Relaxed structures: Fm-3m HfB12(100) on Cmcm ScSi(111)

3 cells of HfB12(100) on 3 of ScSi(111), with [011] along [1-10]; the film is strained by +4.2% and −1.8% in the plane and −0.6% along its normal. The learned potential PET-MAD placed the film on the substrate, for up to three pairs of terminations. DFT then relaxed up to 6 Å on each side of the interface, with the rest of the substrate held and the rest of the film rigid, and the same atoms of each slab alone.

The interface (108 B, 9 Hf, 30 Sc and 30 Si atoms), relaxed in r2SCAN+rVV10:
177
Lattice="5.3292 0 0 -0.8571 15.6123 0 0 0 35.84" pbc="T T F"
Si 4.406 0.492 6.669
Si 0.568 5.696 6.669
Si 2.059 10.9 6.669
Sc 0.392 2.993 6.974
Sc 1.883 8.197 6.974
Sc 3.374 13.401 6.974
Si 3.054 2.292 7.5
Sc 3.174 5.088 7.484
Si 4.545 7.496 7.5
Sc 4.664 10.292 7.484
Si 0.706 12.701 7.5
Sc 0.826 15.496 7.484
Si 4.437 3.148 9.339
Si 0.599 8.352 9.339
Si 2.09 13.556 9.339
Sc 4.279 0.393 9.47
Sc 0.441 5.597 9.47
Sc 1.932 10.801 9.47
Sc 1.693 2.419 10.038
Sc 3.184 7.623 10.038
Sc -0.655 12.827 10.038
Si 2.992 4.866 10.204
Si 4.482 10.07 10.204
Si 0.644 15.275 10.204
Si 2.975 0.505 11.906
Si 4.466 5.709 11.906
Si 0.628 10.913 11.906
Sc 4.258 2.953 12.058
Sc 0.419 8.157 12.058
Sc 1.91 13.361 12.058
Sc 1.705 4.973 12.635
Sc 3.196 10.177 12.635
Sc -0.643 15.381 12.635
Si 1.496 2.217 12.787
Si 2.987 7.421 12.787
Si 4.478 12.625 12.787
Si 2.97 3.105 14.474
Si 4.468 8.277 14.53
Si 0.6 13.502 14.536
Sc 2.783 0.326 14.62
Sc 4.262 5.521 14.729
Sc 0.41 10.753 14.687
Sc 3.184 12.766 15.145
Sc 0.231 2.382 15.212
Sc 1.73 7.537 15.22
Si 1.527 4.792 15.423
Si 2.958 10.016 15.407
Si 4.481 15.239 15.359
Si 1.498 0.459 17.019
Si 4.428 10.952 17.104
Sc 2.938 2.864 17.183
Sc 4.186 8.22 17.297
Si 3.106 5.694 17.469
Sc 0.21 13.386 17.506
Si 2.788 12.842 17.678
Si 1.405 7.471 17.836
Si 0.247 2.264 17.906
Sc 1.704 10.33 17.939
Sc 3.173 15.42 17.887
Sc 0.415 4.882 18.074
B 4.046 11.645 19.104
B 4.316 6.559 19.153
B 2.208 3.374 19.27
B 2.226 8.523 19.312
B 1.909 13.783 19.253
B 4.514 1.476 19.388
B 2.869 1.746 19.532
B 2.573 6.838 19.517
B 3.612 13.366 19.492
B 3.997 3.107 19.55
B 2.35 12.114 19.575
B 3.821 8.093 19.664
B -0.343 10.792 20.294
B 0.89 14.682 20.313
B 0.194 0.455 20.358
B 1.359 4.252 20.426
B -0.103 5.703 20.387
B 1.153 9.46 20.351
B 4.505 14.346 20.545
B 1.935 0.801 20.621
B 4.935 4.008 20.636
B 1.635 5.946 20.603
B 1.38 11.157 20.581
B 4.754 9.087 20.674
B 3.92 10.219 21.745
B 0.246 11.905 21.72
B 0.226 13.596 21.733
B 1.929 15.334 21.739
B 3.648 15.369 21.741
B 0.786 1.512 21.756
B 0.714 3.195 21.762
B 2.458 4.96 21.78
B 4.164 5.055 21.783
B 0.577 6.72 21.772
B 0.58 8.396 21.775
B 2.2 10.142 21.758
Hf 3.512 2.349 21.984
Hf 3.143 7.565 22.023
Hf 2.883 12.799 22.003
B -0.006 0.641 23.024
B 1.803 0.625 22.99
B 1.631 4.037 22.991
B -0.186 4.11 23.019
B 1.488 5.811 23.044
B -0.294 5.879 23.032
B -0.457 9.287 22.976
B 1.362 9.276 23.025
B 1.223 11.043 23.004
B -0.574 11.067 23.016
B -0.729 14.492 23.012
B 1.079 14.454 22.987
B 2.629 1.479 24.211
B 4.432 1.47 24.196
B 2.529 3.243 24.185
B 4.325 3.239 24.21
B 2.343 6.683 24.211
B 4.146 6.674 24.196
B 2.244 8.447 24.185
B 4.04 8.443 24.21
B 2.057 11.887 24.211
B 3.861 11.879 24.196
B 3.754 13.647 24.21
B 1.958 13.651 24.185
B 3.509 0.566 25.431
B -0.011 2.412 25.429
B 3.223 5.77 25.431
B -0.297 7.616 25.429
B 2.938 10.974 25.431
B -0.583 12.82 25.429
B 1.692 2.376 25.469
B 3.369 4.107 25.462
Hf 0.68 4.964 25.486
B 1.406 7.58 25.469
B 3.083 9.311 25.462
Hf 0.394 10.168 25.486
B 1.12 12.784 25.469
B 2.797 14.515 25.462
Hf 0.109 15.372 25.486
B 4.453 1.45 26.605
B 4.167 6.655 26.605
B 3.882 11.859 26.605
B 2.626 1.429 26.707
B 4.382 3.247 26.685
B 2.34 6.633 26.707
B 4.096 8.451 26.685
B 2.054 11.837 26.707
B 3.811 13.655 26.685
B 2.568 3.214 26.767
B 2.283 8.418 26.767
B 1.997 13.622 26.767
B 0.05 0.607 27.751
B -0.236 5.811 27.751
B -0.522 11.015 27.751
B 1.835 0.632 28.029
B -0.164 4.058 27.995
B 1.55 5.836 28.029
B -0.45 9.262 27.995
B 1.264 11.04 28.029
B -0.735 14.466 27.995
B 1.755 3.949 28.106
B 1.469 9.153 28.106
B 1.184 14.357 28.106
Hf 3.589 2.295 28.715
Hf 3.304 7.499 28.715
Hf 3.018 12.703 28.715
B 0.695 2.91 28.974
B 2.779 5.029 28.962
B 0.41 8.114 28.974
B 2.493 10.233 28.962
B 0.124 13.318 28.974
B 2.208 15.437 28.962
B 4.694 0.021 29.229
B 4.409 5.225 29.229
B 4.123 10.429 29.229
B 0.562 1.289 29.254
B 0.276 6.493 29.254
B -0.01 11.697 29.254

The strained slab of Fm-3m HfB12(100) alone (108 B and 9 Hf atoms), relaxed in r2SCAN+rVV10:
117
Lattice="5.3292 0 0 -0.8571 15.6123 0 0 0 23.04" pbc="T T F"
B 4.38 1.311 6.691
B 2.794 1.668 6.682
B 3.91 2.878 6.679
B 2.323 3.236 6.701
B 4.094 6.515 6.691
B 2.508 6.872 6.682
B 3.624 8.082 6.679
B 2.037 8.441 6.701
B 3.809 11.72 6.691
B 2.222 12.076 6.682
B 3.338 13.286 6.68
B 1.751 13.645 6.701
B 0.119 0.342 7.455
B 1.254 4.205 7.463
B -0.167 5.546 7.455
B 0.968 9.409 7.463
B -0.453 10.75 7.455
B 0.682 14.613 7.463
B 1.808 0.699 7.67
B 4.891 3.851 7.667
B 1.522 5.903 7.67
B 4.605 9.055 7.667
B 1.236 11.108 7.67
B 4.319 14.259 7.667
B 0.71 1.424 8.864
B 0.638 3.115 8.865
B 2.347 4.869 8.858
B 4.076 4.903 8.857
B 0.424 6.629 8.864
B 0.353 8.319 8.865
B 2.061 10.073 8.858
B 3.791 10.107 8.857
B 0.139 11.833 8.864
B 0.067 13.523 8.865
B 1.775 15.277 8.858
B 3.505 15.311 8.857
Hf 3.338 2.283 9.179
Hf 3.052 7.487 9.179
Hf 2.767 12.691 9.179
B 1.656 0.531 10.147
B 5.187 0.578 10.131
B 1.518 3.965 10.11
B 5.04 4.021 10.15
B 1.37 5.736 10.147
B 4.902 5.782 10.131
B 1.232 9.169 10.11
B 1.085 10.94 10.147
B 4.616 10.986 10.131
B 0.946 14.373 10.11
B 4.469 14.429 10.15
B 4.754 9.225 10.15
B 2.499 1.394 11.332
B 4.302 1.386 11.317
B 2.4 3.159 11.306
B 4.196 3.154 11.33
B 2.213 6.598 11.332
B 4.016 6.59 11.317
B 2.114 8.363 11.306
B 3.91 8.358 11.33
B 1.928 11.802 11.332
B 3.731 11.794 11.317
B 1.828 13.567 11.306
B 3.624 13.562 11.33
B 5.188 2.327 12.55
B 4.902 7.531 12.55
B 4.617 12.736 12.55
B 3.379 0.481 12.552
B 1.562 2.291 12.589
B 3.239 4.023 12.582
Hf 0.55 4.88 12.606
B 3.094 5.685 12.552
B 1.276 7.495 12.589
B 2.953 9.227 12.582
Hf 0.265 10.084 12.606
B 2.808 10.889 12.552
B 0.99 12.7 12.589
B 2.667 14.431 12.582
Hf -0.021 15.288 12.606
B 4.323 1.366 13.726
B 4.037 6.57 13.726
B 3.752 11.774 13.726
B 2.496 1.344 13.827
B 4.252 3.163 13.805
B 2.21 6.548 13.827
B 3.966 8.367 13.805
B 1.924 11.752 13.827
B 3.681 13.571 13.805
B 2.438 3.13 13.887
B 2.153 8.334 13.887
B 1.867 13.538 13.887
B 5.249 0.523 14.872
B 4.963 5.727 14.872
B 4.677 10.931 14.872
B 5.035 3.973 15.116
B 4.75 9.177 15.116
B 4.464 14.381 15.116
B 1.706 0.547 15.15
B 1.625 3.864 15.226
B 1.42 5.751 15.15
B 1.34 9.068 15.226
B 1.134 10.955 15.15
B 1.054 14.272 15.226
Hf 3.459 2.211 15.835
Hf 3.174 7.415 15.835
Hf 2.888 12.619 15.835
B 0.566 2.825 16.094
B 2.649 4.944 16.083
B 0.28 8.029 16.094
B 2.363 10.148 16.083
B -0.006 13.233 16.094
B 2.078 15.353 16.083
B 4.279 5.14 16.35
B 3.993 10.344 16.35
B 3.708 15.549 16.35
B 0.432 1.205 16.375
B 0.146 6.409 16.375
B -0.14 11.613 16.375

The interface (108 B, 9 Hf, 30 Sc and 30 Si atoms), relaxed in r2SCAN+rVV10:
177
Lattice="5.3292 0 0 -0.8571 15.6123 0 0 0 35.84" pbc="T T F"
Si 4.406 0.492 6.663
Si 0.568 5.696 6.663
Si 2.059 10.9 6.663
Sc 0.392 2.993 6.968
Sc 1.883 8.197 6.968
Sc 3.374 13.401 6.968
Si 3.054 2.292 7.494
Sc 3.174 5.088 7.478
Si 4.545 7.496 7.494
Sc 4.664 10.292 7.478
Si 0.706 12.701 7.494
Sc 0.826 15.496 7.478
Si 4.437 3.148 9.333
Si 0.599 8.352 9.333
Si 2.09 13.556 9.333
Sc 4.279 0.393 9.464
Sc 0.441 5.597 9.464
Sc 1.932 10.801 9.464
Sc 1.693 2.419 10.032
Sc 3.184 7.623 10.032
Sc -0.655 12.827 10.032
Si 2.992 4.866 10.198
Si 4.482 10.07 10.198
Si 0.644 15.275 10.198
Si 2.975 0.505 11.9
Si 4.466 5.709 11.9
Si 0.628 10.913 11.9
Sc 4.258 2.953 12.052
Sc 0.419 8.157 12.052
Sc 1.91 13.361 12.052
Sc 1.705 4.973 12.629
Sc 3.196 10.177 12.629
Sc -0.643 15.381 12.629
Si 1.496 2.217 12.781
Si 2.987 7.421 12.781
Si 4.478 12.625 12.781
Si 3.003 3.066 14.548
Si 4.441 8.292 14.504
Si 0.619 13.482 14.48
Sc 0.386 10.739 14.614
Sc 2.793 0.31 14.684
Sc 4.283 5.548 14.655
Sc 3.17 12.769 15.144
Sc 1.676 7.565 15.199
Sc 0.245 2.349 15.349
Si 2.934 10.008 15.331
Si 1.525 4.817 15.372
Si -0.785 15.216 15.375
Si 4.331 10.914 16.988
Si 3.017 5.823 17.058
Si 1.585 0.457 17.215
Sc 0.391 13.349 17.273
Sc 2.743 3.029 17.401
Sc 4.273 8.238 17.36
Sc 0.218 5.044 17.74
Sc 1.545 10.246 17.691
Si 2.938 12.665 17.81
Sc 3.384 15.252 17.785
Si 1.587 7.579 17.942
Si 5.182 2.289 18.101
B 4.156 13.326 19.346
B 1.186 0.111 19.403
B 1.748 13.279 19.368
B 2.638 8.621 19.5
B 1.107 1.879 19.649
B 4.109 3.497 19.611
B 0.769 6.657 19.602
B 0.327 12.123 19.573
B 4.345 8.818 19.711
B 0.28 10.305 19.712
B 2.322 3.519 19.79
B 1.097 4.999 19.834
Hf 3.302 5.996 19.937
Hf 3.396 1.123 20.038
Hf 3.349 11.074 20.051
B 4.454 14.786 20.347
B 1.089 14.662 20.637
B 1.52 9.5 20.71
B -0.222 4.37 20.793
B -0.172 7.693 20.811
B 1.684 7.671 20.765
B -0.136 2.583 20.86
B 1.267 12.876 20.896
B -0.508 13.003 20.918
B 1.675 2.541 21.098
B -0.271 9.486 21.06
B 1.598 4.255 21.172
B 3.662 15.515 21.838
B 1.867 15.453 22.023
B 4.469 1.683 22.1
B 4.277 5.161 22.061
B 2.48 6.892 22.079
B 4.299 6.923 22.093
B 2.289 10.293 22.071
B 2.197 12.076 22.083
B 2.631 1.665 22.201
B 4.109 10.307 22.205
B 4.005 12.123 22.153
B 2.49 5.116 22.261
B 0.081 0.63 23.276
B 1.327 11.176 23.349
B 2.968 14.667 23.285
B 1.809 0.646 23.356
B 3.604 2.549 23.384
Hf 0.842 3.341 23.417
B 3.532 4.226 23.375
B -0.143 6.003 23.352
B 1.563 6.059 23.391
B 3.309 7.756 23.359
B 3.145 9.422 23.378
B -0.376 11.227 23.405
B 3.018 12.975 23.369
Hf 0.619 8.576 23.458
Hf 0.353 13.715 23.547
B 2.726 1.662 24.643
B 4.523 1.661 24.617
B 2.539 5.099 24.616
B 4.34 5.094 24.634
B 2.44 6.866 24.643
B 4.237 6.865 24.617
B 2.253 10.304 24.616
B 4.054 10.299 24.634
B 2.155 12.07 24.643
B 3.952 12.069 24.617
B 1.967 15.508 24.616
B 3.768 15.503 24.634
B 0.029 2.509 25.831
B 1.826 2.484 25.81
B 1.707 4.25 25.832
B -0.09 4.274 25.804
B -0.257 7.713 25.831
B 1.541 7.688 25.81
B -0.376 9.478 25.804
B 1.422 9.454 25.832
B -0.542 12.917 25.831
B 1.255 12.892 25.81
B -0.661 14.682 25.804
B 1.136 14.658 25.832
Hf 3.676 0.774 26.821
Hf 3.39 5.978 26.821
Hf 3.104 11.182 26.821
B 0.997 1.624 27.089
B 2.668 3.34 27.092
B 4.399 3.418 27.092
B 0.733 5.136 27.087
B 0.711 6.828 27.089
B 2.382 8.544 27.092
B 4.114 8.622 27.092
B 0.447 10.34 27.087
B 0.425 12.032 27.089
B 2.096 13.748 27.092
B 3.828 13.826 27.092
B 0.161 15.544 27.087
B -0.121 2.35 28.257
B 1.85 4.41 28.251
B -0.407 7.554 28.257
B 1.564 9.614 28.251
B -0.692 12.758 28.257
B 1.278 14.818 28.251
B 1.565 2.72 28.509
B 0.165 4.044 28.51
B 1.28 7.924 28.509
B -0.121 9.249 28.51
B 0.994 13.129 28.509
B -0.407 14.453 28.51
B 3.12 0.182 29.214
B 4.222 1.375 29.214
B 2.834 5.386 29.214
B 3.937 6.579 29.214
B 2.549 10.591 29.214
B 3.651 11.783 29.214
B 2.617 1.753 29.285
B 4.435 5.004 29.288
B 2.332 6.957 29.285
B 4.149 10.208 29.288
B 2.046 12.161 29.285
B 3.863 15.412 29.288

The strained slab of Fm-3m HfB12(100) alone (108 B and 9 Hf atoms), relaxed in r2SCAN+rVV10:
117
Lattice="5.3292 0 0 -0.8571 15.6123 0 0 0 23.04" pbc="T T F"
B 4.688 3.566 6.691
B 0.579 4.865 6.67
B 4.402 8.77 6.691
B 0.293 10.068 6.67
B 4.116 13.974 6.691
B 0.007 15.273 6.67
B 0.967 1.31 6.919
B 3.029 3.393 6.934
B 0.681 6.514 6.919
B 2.743 8.597 6.933
B 0.396 11.718 6.919
B 2.458 13.801 6.933
Hf 3.883 0.638 7.127
Hf 3.597 5.842 7.127
Hf 3.311 11.046 7.127
B 2.045 2.298 7.76
B 1.76 7.502 7.76
B 1.474 12.706 7.76
B 0.128 2.422 7.913
B 1.825 4.189 7.866
B -0.158 7.626 7.913
B 1.54 9.393 7.866
B -0.443 12.83 7.912
B 1.254 14.598 7.866
B 0.06 4.161 8.154
B -0.226 9.365 8.154
B -0.511 14.569 8.154
B 2.84 1.577 9.102
B 2.554 6.781 9.102
B 2.268 11.985 9.102
B 4.635 1.617 9.205
B 2.607 5.013 9.181
B 4.349 6.821 9.205
B 2.322 10.217 9.181
B 4.063 12.025 9.205
B 2.036 15.421 9.181
B 4.435 5.026 9.273
B 4.149 10.23 9.273
B 3.864 15.434 9.273
B 1.957 0.796 10.426
B 3.577 2.471 10.428
B 1.671 6 10.426
B 3.291 7.675 10.428
B 1.385 11.204 10.426
B 3.006 12.879 10.428
B 0.243 0.797 10.475
B 3.476 4.152 10.466
B -0.042 6.001 10.475
B 3.19 9.356 10.466
B -0.328 11.205 10.475
B 2.905 14.56 10.466
Hf 0.854 3.398 10.606
Hf 0.568 8.603 10.606
Hf 0.282 13.807 10.606
B 2.777 1.629 11.74
B 4.574 1.627 11.714
B 2.589 5.066 11.713
B 4.391 5.061 11.731
B 2.491 6.833 11.74
B 4.288 6.832 11.714
B 2.304 10.27 11.713
B 4.105 10.265 11.731
B 2.205 12.037 11.74
B 4.003 12.036 11.714
B 2.018 15.474 11.713
B 3.819 15.469 11.731
B 0.08 2.476 12.927
B 1.877 2.451 12.906
B -0.039 4.24 12.9
B 1.758 4.216 12.928
B -0.206 7.68 12.927
B 1.592 7.655 12.906
B -0.325 9.444 12.9
B 1.472 9.421 12.928
B -0.492 12.884 12.927
B 1.306 12.859 12.906
B -0.611 14.649 12.9
B 1.187 14.625 12.928
Hf 3.727 0.741 13.917
Hf 3.441 5.945 13.917
Hf 3.155 11.149 13.917
B 1.048 1.591 14.185
B 2.718 3.307 14.189
B 4.45 3.385 14.189
B 0.784 5.103 14.183
B 0.762 6.795 14.185
B 2.433 8.511 14.189
B 4.165 8.589 14.189
B 0.498 10.307 14.183
B 0.476 11.999 14.185
B 2.147 13.715 14.189
B 3.879 13.793 14.189
B 0.212 15.511 14.183
B 1.9 4.376 15.347
B 1.615 9.58 15.347
B 1.329 14.785 15.347
B -0.07 2.317 15.353
B -0.356 7.521 15.353
B -0.642 12.725 15.353
B 1.616 2.687 15.606
B 0.215 4.011 15.607
B 1.331 7.891 15.606
B -0.07 9.215 15.607
B 1.045 13.095 15.606
B -0.356 14.419 15.607
B 3.171 0.149 16.31
B 4.273 1.342 16.31
B 2.885 5.353 16.31
B 3.988 6.546 16.31
B 2.599 10.557 16.31
B 3.702 11.75 16.31
B 2.668 1.72 16.382
B 4.485 4.971 16.384
B 2.382 6.924 16.382
B 4.2 10.175 16.384
B 2.097 12.128 16.382
B 3.914 15.379 16.384
